Relaxed structures from a DFT study of interstitial Ge in SiGe (F-43m); an ordered alloy

They can include metastable forms, forms that only their symmetry keeps from distorting, and reference structures, such as a clean host or a free molecule. Many lattices were held, and may come from another functional. Learned potentials proposed many of the starting structures, and made any amorphous part.

A supercell with the defect (109 Ge and 108 Si atoms, charge +2), relaxed in r2SCAN:
217
Lattice="-0.0001 0 -16.6403 16.6402 0 0.0001 0 -16.6402 0" pbc="T T T"
Ge 13.853 -13.86 -16.638
Ge 16.633 -11.079 -16.637
Ge 5.554 -5.561 -16.636
Ge 8.334 -2.781 -16.636
Si 12.473 -15.252 -15.253
Si 9.711 -12.473 -15.251
Si 15.229 -12.456 -15.263
Si 1.385 -9.7 -15.253
Si 6.939 -9.702 -15.25
Si 12.475 -9.702 -15.255
Si 4.161 -6.94 -15.253
Si 9.713 -6.939 -15.254
Si 15.247 -6.938 -15.251
Si 6.959 -4.186 -15.262
Si 12.475 -4.166 -15.25
Si 9.713 -1.388 -15.253
Si 1.316 -15.184 -15.183
Si 6.963 -15.227 -15.228
Si 4.185 -12.449 -15.229
Si 1.36 -4.191 -15.228
Si 4.235 -1.462 -15.178
Si 15.222 -1.413 -15.228
Ge 13.853 -16.638 -13.86
Ge 5.555 -13.858 -13.858
Ge 11.093 -13.864 -13.864
Ge 2.77 -11.081 -13.86
Ge 8.323 -11.091 -13.865
Ge 13.856 -11.083 -13.861
Ge 5.55 -8.321 -13.864
Ge 11.094 -8.321 -13.863
Ge 16.637 -8.32 -13.864
Ge 2.777 -5.561 -13.859
Ge 8.334 -5.561 -13.86
Ge 13.864 -5.55 -13.865
Ge 11.094 -2.777 -13.864
Ge 16.632 -2.782 -13.858
Ge 8.334 -0.004 -13.86
Ge 16.568 -13.795 -13.793
Ge 5.622 -2.848 -13.792
Ge 2.774 -0.001 -13.777
Si 15.228 -15.261 -12.456
Si 9.711 -15.25 -12.474
Si 1.394 -12.455 -12.456
Si 6.942 -12.471 -12.472
Si 12.476 -12.477 -12.478
Si 4.163 -9.702 -12.474
Si 9.708 -9.705 -12.478
Si 15.25 -9.703 -12.478
Si 1.383 -6.938 -12.474
Si 6.936 -6.937 -12.478
Si 12.478 -6.935 -12.478
Si 4.151 -4.186 -12.454
Si 9.71 -4.163 -12.478
Si 15.244 -4.169 -12.471
Si 6.959 -1.378 -12.454
Si 12.475 -1.39 -12.474
Si 4.185 -15.227 -12.45
Si 1.36 -1.413 -12.449
Ge 16.634 -16.638 -11.08
Ge 2.771 -13.86 -11.08
Ge 8.324 -13.866 -11.09
Ge 13.855 -13.861 -11.082
Ge 5.549 -11.091 -11.09
Ge 11.093 -11.091 -11.09
Ge 16.634 -11.082 -11.082
Ge 2.775 -8.321 -11.089
Ge 8.323 -8.322 -11.091
Ge 13.864 -8.319 -11.09
Ge -0.001 -5.55 -11.09
Ge 5.554 -5.56 -11.08
Ge 11.095 -5.55 -11.091
Ge 2.777 -2.781 -11.079
Ge 8.334 -2.78 -11.08
Ge 13.864 -2.775 -11.09
Ge 5.554 -0.004 -11.08
Ge 11.094 -0.001 -11.089
Si 1.385 -15.252 -9.702
Si 12.474 -15.252 -9.703
Si 6.939 -15.25 -9.702
Si 4.163 -12.473 -9.702
Si 9.708 -12.477 -9.706
Si 15.25 -12.477 -9.705
Si 1.385 -9.701 -9.703
Si 6.935 -9.705 -9.706
Si 12.479 -9.705 -9.706
Si 4.16 -6.939 -9.701
Si 9.707 -6.934 -9.706
Si 15.251 -6.934 -9.706
Si 1.383 -4.166 -9.702
Si 6.936 -4.162 -9.703
Si 12.479 -4.162 -9.706
Si 4.161 -1.387 -9.701
Si 9.713 -1.387 -9.701
Si 15.247 -1.39 -9.703
Ge 5.55 -13.864 -8.321
Ge 11.093 -13.863 -8.32
Ge 16.637 -13.863 -8.321
Ge 2.774 -11.089 -8.32
Ge 8.323 -11.091 -8.321
Ge 13.864 -11.091 -8.319
Ge 5.551 -8.321 -8.319
Ge 11.094 -8.321 -8.319
Ge 16.636 -8.32 -8.32
Ge 2.775 -5.551 -8.32
Ge 13.864 -5.55 -8.321
Ge 8.323 -5.549 -8.318
Ge 5.55 -2.776 -8.319
Ge 11.095 -2.777 -8.319
Ge 16.637 -2.777 -8.32
Ge 2.774 0 -8.32
Ge 8.324 -0.001 -8.32
Ge 13.862 -0.001 -8.321
Si 4.161 -15.252 -6.94
Si 9.711 -15.252 -6.94
Si 15.246 -15.248 -6.94
Si 1.381 -12.472 -6.94
Si 6.935 -12.477 -6.937
Si 12.478 -12.477 -6.936
Si 4.159 -9.702 -6.938
Si 9.707 -9.705 -6.935
Si 15.25 -9.704 -6.936
Si 1.385 -6.938 -6.94
Si 6.935 -6.934 -6.935
Si 12.479 -6.934 -6.935
Si 4.163 -4.166 -6.939
Si 9.708 -4.162 -6.935
Si 15.25 -4.162 -6.937
Si 1.385 -1.387 -6.94
Si 6.939 -1.39 -6.939
Si 12.475 -1.386 -6.939
Ge 5.553 -16.637 -5.56
Ge 2.776 -13.86 -5.561
Ge 8.332 -13.861 -5.559
Ge 13.863 -13.865 -5.55
Ge 5.552 -11.083 -5.557
Ge 16.638 -11.09 -5.55
Ge 2.774 -8.32 -5.551
Ge 16.634 -5.558 -5.559
Ge 2.771 -2.78 -5.56
Ge 13.856 -2.779 -5.558
Ge 11.093 -0.001 -5.551
Ge 16.633 -0.002 -5.561
Ge 11.094 -11.091 -5.55
Ge 8.323 -8.319 -5.549
Ge 13.864 -8.321 -5.55
Ge 5.549 -5.55 -5.55
Ge 11.093 -5.55 -5.549
Ge 8.324 -2.775 -5.55
Si 6.957 -15.261 -4.185
Si 1.359 -15.226 -4.191
Si 12.473 -15.248 -4.168
Si 4.15 -12.456 -4.184
Si 9.709 -12.477 -4.164
Si 15.242 -12.469 -4.171
Si 1.382 -9.7 -4.168
Si 6.935 -9.703 -4.163
Si 12.478 -9.704 -4.163
Si 4.163 -6.938 -4.167
Si 9.708 -6.934 -4.163
Si 15.25 -6.936 -4.163
Si 1.394 -4.184 -4.185
Si 6.942 -4.168 -4.169
Si 12.477 -4.162 -4.163
Si 4.185 -1.412 -4.191
Si 9.711 -1.39 -4.167
Si 15.229 -1.377 -4.184
Ge 2.772 0 -2.863
Ge 8.333 -16.638 -2.78
Ge 11.093 -13.864 -2.777
Ge 16.629 -13.856 -2.784
Ge 5.621 -13.795 -2.845
Ge 2.776 -11.08 -2.78
Ge 8.332 -11.082 -2.779
Ge 13.863 -11.09 -2.775
Ge 5.55 -8.32 -2.776
Ge 11.093 -8.32 -2.777
Ge 16.637 -8.32 -2.777
Ge 2.771 -5.56 -2.78
Ge 13.855 -5.558 -2.779
Ge 8.324 -5.55 -2.774
Ge 5.555 -2.782 -2.782
Ge 11.093 -2.776 -2.777
Ge 16.568 -2.848 -2.846
Ge 13.853 -0.002 -2.781
Si 4.23 -15.184 -1.457
Si 1.315 -1.458 -1.457
Si 9.712 -15.252 -1.388
Si 15.222 -15.226 -1.414
Si 6.957 -12.455 -1.379
Si 12.473 -12.473 -1.392
Si 1.359 -12.449 -1.414
Si 4.161 -9.7 -1.388
Si 9.711 -9.701 -1.388
Si 15.246 -9.7 -1.392
Si 1.385 -6.939 -1.388
Si 6.939 -6.938 -1.391
Si 12.474 -6.938 -1.388
Si 4.186 -4.191 -1.413
Si 9.712 -4.166 -1.391
Si 15.228 -4.184 -1.379
Si 6.964 -1.412 -1.413
Si 12.474 -1.387 -1.388
Ge 8.333 -13.86 -0.003
Ge 2.772 -13.778 0
Ge 5.553 -11.081 -0.003
Ge 11.093 -11.089 0.001
Ge 2.774 -8.321 0
Ge 8.325 -8.32 0.001
Ge 13.862 -8.32 0.001
Ge 11.094 -5.551 0.001
Ge 16.634 -5.56 -0.002
Ge 2.774 -2.863 0.001
Ge 13.854 -2.78 -0.003
Ge 2.774 -0.003 -0.001
Ge 5.636 -0.001 0.001
Ge 11.094 0 0
Ge 16.55 0.001 0
